Crystal record: Ca2Ag2ZrSe4S (Cm)

This crystal was built from Sr2Ag2ZrS5 (C2/m; itself a constructed crystal) by replacing 80% of the S by Se in an ordered pattern, then replacing Sr by Ca.

Structure relaxed by HSE06 in the program VASP. Also run on that structure: G0W0@r2SCAN (VASP). Relaxed separately: r2SCAN (VASP).

Computing times, on virtual CPUs of a shared Intel Xeon server
Method | k-points | One run
HSE06 (VASP) | 3×3×3 | 9.4 min on 16 CPUs
r2SCAN (VASP) | 6×6×6 | 4.5 min on 4 CPUs
MS0 (VASP) | 6×6×6 | 4.3 min on 8 CPUs
G0W0@r2SCAN (VASP) | 3×3×3 | 46 min on 16 CPUs
evGW@r2SCAN (VASP) | 3×3×3 | 77 min on 16 CPUs
One run is the wall time to compute the 10-atom cell from scratch, at fixed geometry with those k-points, plus any analysis of its bands, orbitals and charges, which differs between methods. Semilocal runs correct the energies, forces and stresses of HSE06 (VASP) for a coarse k-mesh, and a single run's time leaves them out.

The G0W0@r2SCAN k-mesh misses a band edge, which was reached by a step of 0.08 eV along the r2SCAN bands. The formation energy's elemental references include the S8 molecule. The HSE06 k-mesh is coarse, which can put its gap about 0.1 eV off.

data_Ca2Ag2ZrSe4S
_symmetry_space_group_name_H-M 'Cm'
_symmetry_Int_Tables_number 8
_cell_length_a 13.239
_cell_length_b 3.877
_cell_length_c 10.364
_cell_angle_alpha 90
_cell_angle_beta 117.44
_cell_angle_gamma 90
loop_
_atom_site_label
_atom_site_fract_x
_atom_site_fract_y
_atom_site_fract_z
Se1 0.5105 0 0.5232
Se2 0.8226 0 0.7377
Se3 0.1937 0 0.2589
S1 0.5954 0 0.926
Se4 0.3979 0 0.0776
Ca1 0.8729 0 0.2931
Ca2 0.157 0 0.7515
Zr1 0.003 0 0.9945
Ag1 0.6257 0 0.3783
Ag2 0.3211 0 0.5592

Property | HSE06 | G0W0@r2SCAN | r2SCAN
Band gap (eV) | 1.06 | 1.17 | 0.48
Formation energy (eV/atom) | −1.353 | n/a | −1.398
Volume per atom (Å³) | 23.61 | n/a | 23.58
Harmonic-mean electron mass (m_e) | n/a | n/a | 0.481

In HSE06 the gap is indirect; the valence edge is mainly Se p and Ag d. evGW@r2SCAN tends to overestimate gaps. The self-consistent evGW@r2SCAN in the program VASP gives a band gap of 1.43 eV. PBEsol in the program VASP disagrees on the band gap, giving 0.11 eV.

At 0 K, the machine-learned potential SevenNet-0 finds no imaginary vibration in a supercell of 80 atoms.